Relaxed structures from a DFT study of IrO(chd) adsorbed on Ir(211)

They can include metastable forms and reference structures, such as a clean host or a free molecule. Learned potentials proposed many of the starting structures, and made any amorphous part.

A slab (C6H8Ir73O), relaxed in rev-vdW-DF2 with the first 36 atoms held:
88
Lattice="10.5678 0 0 -2.1136 10.3543 0 0 0 27.5" pbc="T T F"
Ir 9.511 0.863 6
Ir 7.397 2.589 6
Ir 5.284 4.314 6
Ir 3.17 6.04 6
Ir 1.057 7.766 6
Ir -1.057 9.492 6
Ir 3.523 0 6.788
Ir 1.409 1.726 6.788
Ir -0.705 3.451 6.788
Ir 7.75 5.177 6.788
Ir 5.636 6.903 6.788
Ir 3.523 8.629 6.788
Ir 5.988 0.863 7.575
Ir 3.875 2.589 7.575
Ir 1.761 4.314 7.575
Ir -0.352 6.04 7.575
Ir 8.102 7.766 7.575
Ir 5.988 9.492 7.575
Ir 0 0 8.363
Ir 8.454 1.726 8.363
Ir 6.341 3.451 8.363
Ir 4.227 5.177 8.363
Ir 2.114 6.903 8.363
Ir 0 8.629 8.363
Ir 2.466 0.863 9.151
Ir 0.352 2.589 9.151
Ir 8.806 4.314 9.151
Ir 6.693 6.04 9.151
Ir 4.579 7.766 9.151
Ir 2.466 9.492 9.151
Ir 7.045 0 9.938
Ir 4.932 1.726 9.938
Ir 2.818 3.451 9.938
Ir 0.705 5.177 9.938
Ir -1.409 6.903 9.938
Ir 7.045 8.629 9.938
Ir 9.498 0.845 10.713
Ir 7.385 2.57 10.697
Ir 5.273 4.293 10.722
Ir 3.162 6.019 10.732
Ir 1.038 7.751 10.716
Ir -1.069 9.473 10.715
Ir 9.846 3.433 11.446
Ir 1.39 1.699 11.457
Ir 7.719 5.156 11.485
Ir 5.624 6.863 11.498
Ir 3.498 8.608 11.456
Ir 1.388 10.333 11.46
Ir 5.979 0.883 12.27
Ir 3.869 2.59 12.255
Ir 1.766 4.311 12.271
Ir -0.337 6.046 12.255
Ir 8.093 7.752 12.26
Ir 5.991 9.504 12.253
Ir 0.004 0.006 13.143
Ir 8.436 1.733 13.123
Ir 4.204 5.191 13.118
Ir 2.108 6.893 13.132
Ir 6.353 3.448 13.155
Ir 0.005 8.637 13.155
Ir 2.454 0.841 13.768
Ir 0.289 2.56 13.752
Ir 8.84 4.301 13.78
Ir 4.558 7.806 13.788
Ir 2.453 9.469 13.78
Ir 6.736 6.062 13.865
Ir 4.906 1.7 14.538
Ir -1.403 6.875 14.506
Ir 7 8.627 14.506
Ir 4.867 10.305 14.505
Ir 2.72 3.366 14.563
Ir 0.659 5.078 14.578
Ir 5.042 4.167 15.447
O 6.332 5.573 15.729
H 3.581 6.646 15.974
C 2.247 3.618 16.628
C 1.362 4.829 16.589
H 1.745 2.69 16.928
H 0.359 4.588 16.991
C 3.435 6.287 17.015
H 1.376 6.972 16.957
C 3.626 3.751 17.133
C 4.237 5.027 17.275
C 1.936 6.073 17.259
H 4.048 2.887 17.654
H 3.81 7.098 17.656
H 5.092 5.115 17.951
H 1.776 5.952 18.35

A slab (C6H8Ir73O), relaxed in rev-vdW-DF2 with the first 36 atoms held:
88
Lattice="10.5678 0 0 -2.1136 10.3543 0 0 0 27.5" pbc="T T F"
Ir 9.511 0.863 6
Ir 7.397 2.589 6
Ir 5.284 4.314 6
Ir 3.17 6.04 6
Ir 1.057 7.766 6
Ir -1.057 9.492 6
Ir 3.523 0 6.788
Ir 1.409 1.726 6.788
Ir -0.705 3.451 6.788
Ir 7.75 5.177 6.788
Ir 5.636 6.903 6.788
Ir 3.523 8.629 6.788
Ir 5.988 0.863 7.575
Ir 3.875 2.589 7.575
Ir 1.761 4.314 7.575
Ir -0.352 6.04 7.575
Ir 8.102 7.766 7.575
Ir 5.988 9.492 7.575
Ir 0 0 8.363
Ir 8.454 1.726 8.363
Ir 6.341 3.451 8.363
Ir 4.227 5.177 8.363
Ir 2.114 6.903 8.363
Ir 0 8.629 8.363
Ir 2.466 0.863 9.151
Ir 0.352 2.589 9.151
Ir 8.806 4.314 9.151
Ir 6.693 6.04 9.151
Ir 4.579 7.766 9.151
Ir 2.466 9.492 9.151
Ir 7.045 0 9.938
Ir 4.932 1.726 9.938
Ir 2.818 3.451 9.938
Ir 0.705 5.177 9.938
Ir -1.409 6.903 9.938
Ir 7.045 8.629 9.938
Ir 9.494 0.846 10.719
Ir 7.386 2.569 10.711
Ir 5.269 4.303 10.723
Ir 3.153 6.024 10.721
Ir 1.035 7.752 10.69
Ir -1.075 9.476 10.71
Ir 7.739 5.157 11.448
Ir 1.39 10.334 11.444
Ir 1.389 1.701 11.457
Ir 9.848 3.428 11.461
Ir 5.6 6.888 11.496
Ir 3.506 8.589 11.483
Ir 5.979 0.872 12.26
Ir 3.865 2.602 12.268
Ir 1.781 4.289 12.285
Ir -0.327 6.032 12.268
Ir 8.113 7.774 12.253
Ir 5.977 9.471 12.265
Ir 8.457 1.729 13.148
Ir 6.343 3.461 13.124
Ir 4.261 5.143 13.105
Ir 2.093 6.915 13.108
Ir 0.003 8.624 13.124
Ir 0.003 0.004 13.151
Ir 2.456 0.812 13.756
Ir 0.314 2.571 13.765
Ir 8.785 4.304 13.778
Ir 6.734 6.024 13.782
Ir 2.435 9.501 13.771
Ir 4.596 7.801 13.912
Ir 6.999 0.002 14.502
Ir 4.907 1.647 14.492
Ir 0.688 5.164 14.536
Ir 9.123 6.837 14.505
Ir 7.057 8.576 14.509
Ir 2.747 3.355 14.639
Ir 3.02 5.95 15.389
O 4.127 7.453 15.818
C 3.679 3.268 16.601
H 4.486 2.519 16.704
C 2.31 2.852 16.718
H 0.519 4.082 16.697
H 2.137 1.774 16.778
H 5.094 4.946 16.817
C 4.035 4.674 16.859
C 1.276 3.715 17.426
C 3.089 5.515 17.513
H 3.478 6.428 17.976
H 0.706 3.081 18.126
C 1.877 4.91 18.174
H 1.105 5.676 18.337
H 2.205 4.581 19.18

A slab (C6H8Ir73O), relaxed in rev-vdW-DF2 with the first 36 atoms held:
88
Lattice="10.5678 0 0 -2.1136 10.3543 0 0 0 27.5" pbc="T T F"
Ir 9.511 0.863 6
Ir 7.397 2.589 6
Ir 5.284 4.314 6
Ir 3.17 6.04 6
Ir 1.057 7.766 6
Ir -1.057 9.492 6
Ir 3.523 0 6.788
Ir 1.409 1.726 6.788
Ir -0.705 3.451 6.788
Ir 7.75 5.177 6.788
Ir 5.636 6.903 6.788
Ir 3.523 8.629 6.788
Ir 5.988 0.863 7.575
Ir 3.875 2.589 7.575
Ir 1.761 4.314 7.575
Ir -0.352 6.04 7.575
Ir 8.102 7.766 7.575
Ir 5.988 9.492 7.575
Ir 0 0 8.363
Ir 8.454 1.726 8.363
Ir 6.341 3.451 8.363
Ir 4.227 5.177 8.363
Ir 2.114 6.903 8.363
Ir 0 8.629 8.363
Ir 2.466 0.863 9.151
Ir 0.352 2.589 9.151
Ir 8.806 4.314 9.151
Ir 6.693 6.04 9.151
Ir 4.579 7.766 9.151
Ir 2.466 9.492 9.151
Ir 7.045 0 9.938
Ir 4.932 1.726 9.938
Ir 2.818 3.451 9.938
Ir 0.705 5.177 9.938
Ir -1.409 6.903 9.938
Ir 7.045 8.629 9.938
Ir 9.498 0.842 10.715
Ir 7.388 2.564 10.709
Ir 5.27 4.297 10.729
Ir 3.148 6.026 10.709
Ir 1.039 7.749 10.714
Ir -1.064 9.483 10.71
Ir 1.392 1.702 11.46
Ir 9.848 3.426 11.451
Ir 7.719 5.149 11.472
Ir 5.614 6.867 11.472
Ir 3.501 8.608 11.451
Ir 1.389 10.333 11.46
Ir 3.876 2.59 12.247
Ir 5.976 0.889 12.274
Ir 1.789 4.308 12.274
Ir -0.346 6.048 12.251
Ir 8.11 7.776 12.257
Ir 5.994 9.499 12.251
Ir 8.458 1.733 13.131
Ir 2.119 6.908 13.13
Ir 10.566 0.003 13.152
Ir 6.354 3.451 13.172
Ir 4.223 5.191 13.169
Ir 0.003 8.627 13.153
Ir 2.431 0.821 13.769
Ir 0.35 2.577 13.775
Ir 8.825 4.299 13.778
Ir 6.689 6.035 13.821
Ir 4.561 7.782 13.777
Ir 2.455 9.487 13.775
Ir 0.65 5.103 14.496
Ir 9.128 6.828 14.5
Ir 6.978 8.583 14.5
Ir 4.869 10.287 14.496
Ir 4.948 1.604 14.59
Ir 2.696 3.444 14.59
Ir 5.383 4.453 15.537
O 4.022 2.768 15.903
H 6.538 7.671 16.543
H 8.305 6.202 16.551
H 7.884 3.751 16.741
H 4.211 6.794 16.686
C 5.062 6.153 16.935
C 7.092 4.473 16.966
C 7.532 5.878 17.295
C 6.354 6.85 17.285
C 4.781 4.89 17.54
C 5.893 3.971 17.557
H 5.757 2.928 17.844
H 3.776 4.567 17.816
H 8.055 5.869 18.268
H 6.23 7.364 18.255

A slab (C6H8Ir73O), relaxed in rev-vdW-DF2 with the first 36 atoms held:
88
Lattice="10.5678 0 0 -2.1136 10.3543 0 0 0 27.5" pbc="T T F"
Ir 9.511 0.863 6
Ir 7.397 2.589 6
Ir 5.284 4.314 6
Ir 3.17 6.04 6
Ir 1.057 7.766 6
Ir -1.057 9.492 6
Ir 3.523 0 6.788
Ir 1.409 1.726 6.788
Ir -0.705 3.451 6.788
Ir 7.75 5.177 6.788
Ir 5.636 6.903 6.788
Ir 3.523 8.629 6.788
Ir 5.988 0.863 7.575
Ir 3.875 2.589 7.575
Ir 1.761 4.314 7.575
Ir -0.352 6.04 7.575
Ir 8.102 7.766 7.575
Ir 5.988 9.492 7.575
Ir 0 0 8.363
Ir 8.454 1.726 8.363
Ir 6.341 3.451 8.363
Ir 4.227 5.177 8.363
Ir 2.114 6.903 8.363
Ir 0 8.629 8.363
Ir 2.466 0.863 9.151
Ir 0.352 2.589 9.151
Ir 8.806 4.314 9.151
Ir 6.693 6.04 9.151
Ir 4.579 7.766 9.151
Ir 2.466 9.492 9.151
Ir 7.045 0 9.938
Ir 4.932 1.726 9.938
Ir 2.818 3.451 9.938
Ir 0.705 5.177 9.938
Ir -1.409 6.903 9.938
Ir 7.045 8.629 9.938
Ir 9.501 0.842 10.711
Ir 7.388 2.566 10.691
Ir 5.27 4.295 10.72
Ir 3.161 6.023 10.719
Ir 1.04 7.75 10.71
Ir -1.07 9.471 10.72
Ir 9.849 3.428 11.445
Ir 3.505 8.614 11.448
Ir 1.39 1.701 11.456
Ir 7.713 5.156 11.483
Ir 5.627 6.866 11.496
Ir 1.387 10.334 11.46
Ir 5.975 0.884 12.263
Ir 3.845 2.599 12.286
Ir 1.781 4.306 12.275
Ir -0.348 6.035 12.253
Ir 8.083 7.753 12.265
Ir 5.996 9.502 12.252
Ir 8.449 1.728 13.124
Ir 6.357 3.43 13.092
Ir 4.182 5.201 13.103
Ir 2.121 6.906 13.123
Ir 0.003 8.633 13.148
Ir 0.005 0.005 13.152
Ir 2.463 0.824 13.77
Ir 0.305 2.573 13.755
Ir 8.822 4.289 13.77
Ir 4.556 7.8 13.783
Ir 2.459 9.463 13.775
Ir 6.723 6.066 13.926
Ir 4.93 1.704 14.535
Ir 0.628 5.145 14.486
Ir -1.397 6.859 14.501
Ir 6.99 8.63 14.509
Ir 4.873 10.307 14.501
Ir 2.741 3.362 14.655
Ir 5.255 4.175 15.365
O 6.485 5.538 15.856
C 2.524 4.253 16.628
H 1.04 2.693 16.689
C 2.117 2.883 16.697
H 1.768 5.057 16.661
H 4.912 1.522 16.805
C 3.889 4.618 17.036
H 2.693 0.874 17.225
H 4.084 5.662 17.302
C 4.823 3.605 17.406
C 2.9 1.908 17.541
C 4.411 2.153 17.585
H 5.699 3.929 17.978
H 4.826 1.772 18.533
H 2.488 2.006 18.565

A slab (C6H8Ir73O), relaxed in rev-vdW-DF2 with the first 36 atoms held:
88
Lattice="10.5678 0 0 -2.1136 10.3543 0 0 0 27.5" pbc="T T F"
Ir 9.511 0.863 6
Ir 7.397 2.589 6
Ir 5.284 4.314 6
Ir 3.17 6.04 6
Ir 1.057 7.766 6
Ir -1.057 9.492 6
Ir 3.523 0 6.788
Ir 1.409 1.726 6.788
Ir -0.705 3.451 6.788
Ir 7.75 5.177 6.788
Ir 5.636 6.903 6.788
Ir 3.523 8.629 6.788
Ir 5.988 0.863 7.575
Ir 3.875 2.589 7.575
Ir 1.761 4.314 7.575
Ir -0.352 6.04 7.575
Ir 8.102 7.766 7.575
Ir 5.988 9.492 7.575
Ir 0 0 8.363
Ir 8.454 1.726 8.363
Ir 6.341 3.451 8.363
Ir 4.227 5.177 8.363
Ir 2.114 6.903 8.363
Ir 0 8.629 8.363
Ir 2.466 0.863 9.151
Ir 0.352 2.589 9.151
Ir 8.806 4.314 9.151
Ir 6.693 6.04 9.151
Ir 4.579 7.766 9.151
Ir 2.466 9.492 9.151
Ir 7.045 0 9.938
Ir 4.932 1.726 9.938
Ir 2.818 3.451 9.938
Ir 0.705 5.177 9.938
Ir -1.409 6.903 9.938
Ir 7.045 8.629 9.938
Ir 9.503 0.85 10.712
Ir 7.397 2.562 10.678
Ir 5.273 4.291 10.702
Ir 3.161 6.022 10.722
Ir 1.037 7.751 10.719
Ir -1.069 9.478 10.716
Ir 1.386 1.706 11.464
Ir 9.831 3.446 11.503
Ir 7.735 5.154 11.459
Ir 5.625 6.866 11.492
Ir 3.497 8.604 11.465
Ir 1.382 10.335 11.46
Ir 3.867 2.587 12.245
Ir 5.987 0.864 12.255
Ir 1.774 4.316 12.278
Ir -0.344 6.033 12.278
Ir 8.089 7.762 12.253
Ir 6 9.505 12.252
Ir 8.448 1.727 13.112
Ir 6.341 3.416 13.053
Ir 4.202 5.2 13.106
Ir 2.104 6.9 13.111
Ir 0.005 0.019 13.151
Ir 0.002 8.638 13.169
Ir 2.459 0.868 13.787
Ir 0.312 2.58 13.78
Ir 4.577 7.795 13.791
Ir 2.452 9.483 13.782
Ir 8.763 4.307 13.886
Ir 6.686 6.038 13.894
Ir 4.922 1.673 14.513
Ir -1.409 6.931 14.509
Ir 6.998 8.62 14.508
Ir 4.876 10.302 14.503
Ir 2.796 3.402 14.586
Ir 0.696 5.097 14.592
Ir 5.27 4.209 15.284
O 7.363 4.877 15.444
H 3.896 6.912 15.664
C 1.677 5.098 16.513
C 2.57 3.91 16.645
H 1.717 7.275 16.61
C 3.772 6.594 16.738
H 0.692 4.899 16.99
C 4.605 5.368 17.025
C 2.274 6.411 17.007
H 2.085 3.018 17.064
C 3.976 4.09 17.07
H 4.153 7.45 17.315
H 5.504 5.517 17.632
H 4.407 3.294 17.685
H 2.128 6.425 18.107

A slab (C6H8Ir73O), relaxed in rev-vdW-DF2 with the first 36 atoms held:
88
Lattice="10.5678 0 0 -2.1136 10.3543 0 0 0 27.5" pbc="T T F"
Ir 9.511 0.863 6
Ir 7.397 2.589 6
Ir 5.284 4.314 6
Ir 3.17 6.04 6
Ir 1.057 7.766 6
Ir -1.057 9.492 6
Ir 3.523 0 6.788
Ir 1.409 1.726 6.788
Ir -0.705 3.451 6.788
Ir 7.75 5.177 6.788
Ir 5.636 6.903 6.788
Ir 3.523 8.629 6.788
Ir 5.988 0.863 7.575
Ir 3.875 2.589 7.575
Ir 1.761 4.314 7.575
Ir -0.352 6.04 7.575
Ir 8.102 7.766 7.575
Ir 5.988 9.492 7.575
Ir 0 0 8.363
Ir 8.454 1.726 8.363
Ir 6.341 3.451 8.363
Ir 4.227 5.177 8.363
Ir 2.114 6.903 8.363
Ir 0 8.629 8.363
Ir 2.466 0.863 9.151
Ir 0.352 2.589 9.151
Ir 8.806 4.314 9.151
Ir 6.693 6.04 9.151
Ir 4.579 7.766 9.151
Ir 2.466 9.492 9.151
Ir 7.045 0 9.938
Ir 4.932 1.726 9.938
Ir 2.818 3.451 9.938
Ir 0.705 5.177 9.938
Ir -1.409 6.903 9.938
Ir 7.045 8.629 9.938
Ir 9.501 0.841 10.714
Ir 7.393 2.568 10.688
Ir 5.275 4.296 10.704
Ir 3.158 6.021 10.729
Ir 1.036 7.749 10.714
Ir -1.071 9.469 10.721
Ir 1.388 1.702 11.458
Ir 9.852 3.433 11.451
Ir 7.722 5.164 11.486
Ir 5.623 6.863 11.496
Ir 3.502 8.615 11.457
Ir 1.388 10.335 11.46
Ir 5.982 0.884 12.27
Ir 3.87 2.599 12.251
Ir 1.766 4.322 12.29
Ir -0.33 6.025 12.281
Ir 8.089 7.739 12.276
Ir 5.993 9.502 12.256
Ir 0.01 0 13.146
Ir 8.452 1.726 13.125
Ir 6.383 3.425 13.072
Ir 4.196 5.188 13.088
Ir 2.115 6.913 13.113
Ir 0.016 8.645 13.156
Ir 2.462 0.854 13.772
Ir 0.3 2.556 13.755
Ir 8.822 4.295 13.776
Ir 4.561 7.814 13.79
Ir 2.461 9.482 13.778
Ir 6.708 6.048 13.956
Ir 4.928 1.76 14.546
Ir 9.144 6.871 14.501
Ir 6.995 8.628 14.511
Ir 4.869 10.319 14.51
Ir 2.754 3.354 14.579
Ir 0.649 5.151 14.603
Ir 5.111 4.246 15.325
H 3.523 6.548 15.726
O 6.276 5.629 15.894
C 1.186 4.28 16.622
C 2.568 3.787 16.673
C 0.879 5.674 16.709
H 0.404 3.539 16.809
C 3.385 6.218 16.778
H 1.761 7.646 16.809
C 3.699 4.725 16.901
H -0.124 5.914 17.079
H 2.679 2.81 17.16
C 1.958 6.624 17.174
H 4.122 6.795 17.355
H 4.277 4.471 17.806
H 1.874 6.665 18.279
